Relaxed structures from a DFT study of the reaction 2 N (adatoms) → N2(g) (desorption of a group V dimer) at two adatoms in neighbouring hollows (bare N and bare N) on clean InN(0001) with N adatoms

They can include metastable forms and reference structures, such as a clean host or a free molecule. Learned potentials proposed many of the starting structures, and made any amorphous part.

A slab (B3F9H9In48N51), relaxed in r2SCAN+rVV10 with the first 45 atoms held:
120
Lattice="12.2549 0 0 -6.1275 10.6131 0 0 0 27.5" pbc="T T F"
F 3.507 1.156 6
F 9.5 2.459 6
F -0.753 3.46 6
F -2.62 4.693 6
F 3.373 5.997 6
F 5.375 6.998 6
F 3.507 8.231 6
F -2.754 9.535 6
F -0.753 10.536 6
B 4.085 0 6.457
B -2.042 3.538 6.457
B 4.085 7.075 6.457
H 10.213 0 6.987
H 1.021 1.769 6.987
H 7.149 1.769 6.987
H 4.085 3.538 6.987
H 1.021 5.307 6.987
H 7.149 5.307 6.987
H -2.043 7.075 6.987
H -5.106 8.844 6.987
H 1.021 8.844 6.987
N 4.085 0 7.997
N 10.213 0 7.997
N 1.021 1.769 7.997
N 7.149 1.769 7.997
N -2.042 3.538 7.997
N 4.085 3.538 7.997
N 1.021 5.307 7.997
N 7.149 5.307 7.997
N -2.043 7.075 7.997
N 4.085 7.075 7.997
N -5.106 8.844 7.997
N 1.021 8.844 7.997
In 2.042 0 8.685
In 8.17 0 8.685
In -1.021 1.769 8.685
In 5.106 1.769 8.685
In 2.042 3.538 8.685
In 8.17 3.538 8.685
In -1.021 5.307 8.685
In 5.106 5.307 8.685
In -4.085 7.075 8.685
In 2.042 7.075 8.685
In -1.021 8.844 8.685
In 5.106 8.844 8.685
N 8.186 0.015 10.849
N 5.112 1.774 10.823
N 2.039 3.541 10.831
N -1.014 5.317 10.84
N 5.103 5.294 10.833
N -4.08 7.078 10.822
N 2.031 7.083 10.848
N -1.018 8.829 10.85
N 5.109 8.87 10.843
N 11.223 1.752 10.876
N 8.179 3.52 10.853
N -4.11 10.603 10.851
In 4.082 0.009 11.502
In 4.089 3.523 11.545
In 7.151 5.302 11.509
In 4.095 7.085 11.506
In 1.026 8.863 11.548
In 1.022 1.775 11.551
In 7.125 1.77 11.568
In -2.026 3.556 11.557
In 1.017 5.31 11.552
In -2.048 7.063 11.56
In 7.137 8.822 11.566
In 4.087 10.596 11.617
N 4.063 0.014 13.646
N 7.151 5.284 13.628
N 1.033 1.79 13.716
N 7.066 1.786 13.731
N 4.095 3.502 13.678
N 1.036 5.332 13.71
N -2.06 7.054 13.72
N 4.116 7.095 13.651
N 7.136 8.768 13.725
N 1.033 8.908 13.711
N -1.985 3.605 13.758
N 4.092 10.572 13.854
In -1.008 1.79 14.349
In 8.162 3.544 14.333
In 5.109 5.287 14.344
In 2.087 7.109 14.326
In -1.057 8.862 14.31
In -4.097 10.564 14.314
In 8.127 0.09 14.432
In 2.094 3.582 14.417
In -0.948 5.404 14.519
In 8.15 6.985 14.462
In 5.15 8.744 14.546
In 5.011 1.746 14.56
N 5.13 5.372 16.41
N 2.072 7.211 16.45
N -1.018 8.836 16.439
N -4.223 10.547 16.441
N 8.27 3.458 16.453
N -1.01 1.789 16.636
N 2.089 3.559 16.569
N 8.128 6.839 16.597
N 8.119 0.171 16.742
N 4.885 1.64 16.718
N -0.884 5.457 16.841
N 5.164 8.758 16.847
In 1.11 1.783 16.863
In -1.992 3.656 16.942
In 0.993 8.916 16.865
In 4.093 10.58 17.002
In 7.063 5.099 17.302
In 6.935 1.978 17.414
In 1.295 5.385 17.446
In 4.013 6.91 17.402
In -2.145 7.246 17.423
In -4.906 8.726 17.425
In -2.213 10.426 17.361
In 4.194 3.79 17.682
N 6.214 3.595 18.609
N -3.068 8.844 18.599
N 3.048 5.437 18.679

A slab (B3F9H9In48N51, net moment 1 μB), relaxed in r2SCAN+rVV10 with the first 45 atoms held:
120
Lattice="12.2549 0 0 -6.1275 10.6131 0 0 0 27.5" pbc="T T F"
F 3.507 1.156 6
F 9.5 2.459 6
F -0.753 3.46 6
F -2.62 4.693 6
F 3.373 5.997 6
F 5.375 6.998 6
F 3.507 8.231 6
F -2.754 9.535 6
F -0.753 10.536 6
B 4.085 0 6.457
B -2.042 3.538 6.457
B 4.085 7.075 6.457
H 10.213 0 6.987
H 1.021 1.769 6.987
H 7.149 1.769 6.987
H 4.085 3.538 6.987
H 1.021 5.307 6.987
H 7.149 5.307 6.987
H -2.043 7.075 6.987
H -5.106 8.844 6.987
H 1.021 8.844 6.987
N 4.085 0 7.997
N 10.213 0 7.997
N 1.021 1.769 7.997
N 7.149 1.769 7.997
N -2.042 3.538 7.997
N 4.085 3.538 7.997
N 1.021 5.307 7.997
N 7.149 5.307 7.997
N -2.043 7.075 7.997
N 4.085 7.075 7.997
N -5.106 8.844 7.997
N 1.021 8.844 7.997
In 2.042 0 8.685
In 8.17 0 8.685
In -1.021 1.769 8.685
In 5.106 1.769 8.685
In 2.042 3.538 8.685
In 8.17 3.538 8.685
In -1.021 5.307 8.685
In 5.106 5.307 8.685
In -4.085 7.075 8.685
In 2.042 7.075 8.685
In -1.021 8.844 8.685
In 5.106 8.844 8.685
N 5.113 1.775 10.825
N 2.038 3.541 10.832
N -1.016 5.316 10.84
N 5.104 5.294 10.835
N -4.08 7.079 10.824
N 2.034 7.082 10.85
N 5.109 8.867 10.844
N 8.185 0.015 10.85
N 11.221 1.753 10.877
N 8.178 3.52 10.857
N -1.018 8.832 10.851
N -4.108 10.604 10.852
In 4.083 0.011 11.504
In 1.02 1.773 11.546
In 4.088 3.524 11.541
In 1.016 5.311 11.549
In 7.152 5.303 11.508
In 4.097 7.083 11.51
In 1.026 8.861 11.545
In 7.126 1.769 11.569
In -2.026 3.556 11.557
In -2.046 7.065 11.558
In 7.138 8.824 11.563
In 4.087 10.594 11.613
N 7.154 5.288 13.634
N 4.067 0.021 13.656
N 1.024 1.784 13.712
N 7.067 1.781 13.741
N 4.086 3.505 13.677
N 1.03 5.332 13.707
N -2.053 7.06 13.719
N 4.12 7.085 13.663
N 7.138 8.775 13.724
N 1.034 8.9 13.709
N -1.989 3.604 13.766
N 4.093 10.565 13.851
In -1.016 1.784 14.346
In 8.162 3.542 14.323
In 5.112 5.28 14.341
In 2.086 7.103 14.326
In -1.052 8.866 14.313
In -4.097 10.568 14.317
In 8.132 0.075 14.423
In 2.077 3.577 14.397
In 8.159 6.999 14.448
In 5.009 1.756 14.548
In -0.951 5.405 14.521
In 5.154 8.743 14.545
N 5.136 5.302 16.423
N -1.007 8.866 16.445
N -4.207 10.563 16.448
N 2.055 3.548 16.547
N 8.253 3.461 16.459
N 2.083 7.199 16.452
N 11.219 1.779 16.639
N 8.14 6.863 16.586
N 8.131 0.15 16.742
N 4.89 1.688 16.732
N -0.897 5.461 16.845
In 1.079 1.776 16.87
N 5.175 8.726 16.854
In 1.001 8.896 16.879
In -1.996 3.653 16.956
In 4.103 10.55 17.015
In 7.088 5.137 17.255
In 6.964 1.936 17.354
In 1.286 5.382 17.447
In 4.02 6.875 17.422
In -2.136 7.267 17.435
In -4.894 8.74 17.44
In -2.209 10.44 17.383
In 4.106 3.748 17.62
N 6.21 3.597 18.557
N -3.06 8.852 18.613
N 3.05 5.397 18.67

A slab (B3F9H9In48N49), relaxed in r2SCAN+rVV10 with the first 45 atoms held:
118
Lattice="12.2549 0 0 -6.1275 10.6131 0 0 0 27.5" pbc="T T F"
F 3.507 1.156 6
F 9.5 2.459 6
F -0.753 3.46 6
F -2.62 4.693 6
F 3.373 5.997 6
F 5.375 6.998 6
F 3.507 8.231 6
F -2.754 9.535 6
F -0.753 10.536 6
B 4.085 0 6.457
B -2.042 3.538 6.457
B 4.085 7.075 6.457
H 10.213 0 6.987
H 1.021 1.769 6.987
H 7.149 1.769 6.987
H 4.085 3.538 6.987
H 1.021 5.307 6.987
H 7.149 5.307 6.987
H -2.043 7.075 6.987
H -5.106 8.844 6.987
H 1.021 8.844 6.987
N 4.085 0 7.997
N 10.213 0 7.997
N 1.021 1.769 7.997
N 7.149 1.769 7.997
N -2.042 3.538 7.997
N 4.085 3.538 7.997
N 1.021 5.307 7.997
N 7.149 5.307 7.997
N -2.043 7.075 7.997
N 4.085 7.075 7.997
N -5.106 8.844 7.997
N 1.021 8.844 7.997
In 2.042 0 8.685
In 8.17 0 8.685
In -1.021 1.769 8.685
In 5.106 1.769 8.685
In 2.042 3.538 8.685
In 8.17 3.538 8.685
In -1.021 5.307 8.685
In 5.106 5.307 8.685
In -4.085 7.075 8.685
In 2.042 7.075 8.685
In -1.021 8.844 8.685
In 5.106 8.844 8.685
N 2.029 0.009 10.843
N 8.181 0.001 10.842
N 5.108 1.784 10.837
N 2.049 3.549 10.845
N -1.016 5.308 10.84
N 2.04 7.074 10.846
N 8.164 7.067 10.832
N -1.003 8.837 10.843
N 5.106 8.857 10.839
N 11.224 1.766 10.864
N 8.165 3.531 10.854
N 5.1 5.29 10.856
In 4.089 0.004 11.501
In 1.016 1.781 11.54
In 7.138 1.763 11.545
In 7.14 5.295 11.549
In -2.039 7.073 11.524
In 4.09 7.083 11.527
In 7.143 8.844 11.53
In 4.089 3.524 11.585
In -2.045 3.554 11.555
In 1.013 5.318 11.555
In 1.038 8.841 11.559
In 4.092 10.603 11.58
N 7.113 1.747 13.704
N 1.011 1.802 13.711
N 0.998 5.339 13.72
N 7.129 5.281 13.715
N -2.043 7.078 13.67
N 4.109 7.099 13.698
N -5.098 8.84 13.676
N 1.06 8.84 13.724
N -2.043 10.611 13.654
N 4.086 3.497 13.774
N -2.048 3.584 13.759
N 4.112 10.585 13.772
In 2.048 0.001 14.337
In -1.033 1.788 14.349
In -4.078 7.071 14.345
In -1.021 8.847 14.329
In 8.17 0.025 14.403
In 8.134 3.494 14.394
In 2.017 3.584 14.383
In 5.077 5.319 14.374
In 2.088 7.06 14.429
In 5.103 1.686 14.499
In -1.023 5.383 14.485
In 5.174 8.805 14.493
N 1.991 0.077 16.469
N 8.126 7.007 16.478
N -0.948 8.851 16.461
N 8.193 0.052 16.61
N 11.186 1.822 16.627
N 8.103 3.445 16.609
N 1.999 3.633 16.61
N 5.038 5.294 16.596
N 2.126 7.047 16.616
N 5.06 1.619 16.721
N -1.075 5.459 16.728
N 5.262 8.817 16.729
In 1.065 8.837 16.932
In 1.014 1.816 16.991
In 4.081 3.459 16.997
In -2.099 3.636 17.039
In 7.11 5.272 16.951
In 4.116 10.564 17.044
In -2.156 7.286 17.405
In -4.884 8.846 17.412
In -2.149 10.43 17.401
In 1.001 5.386 17.528
In 4.125 7.078 17.586
In 7.109 1.716 17.755
N -3.064 8.86 18.587
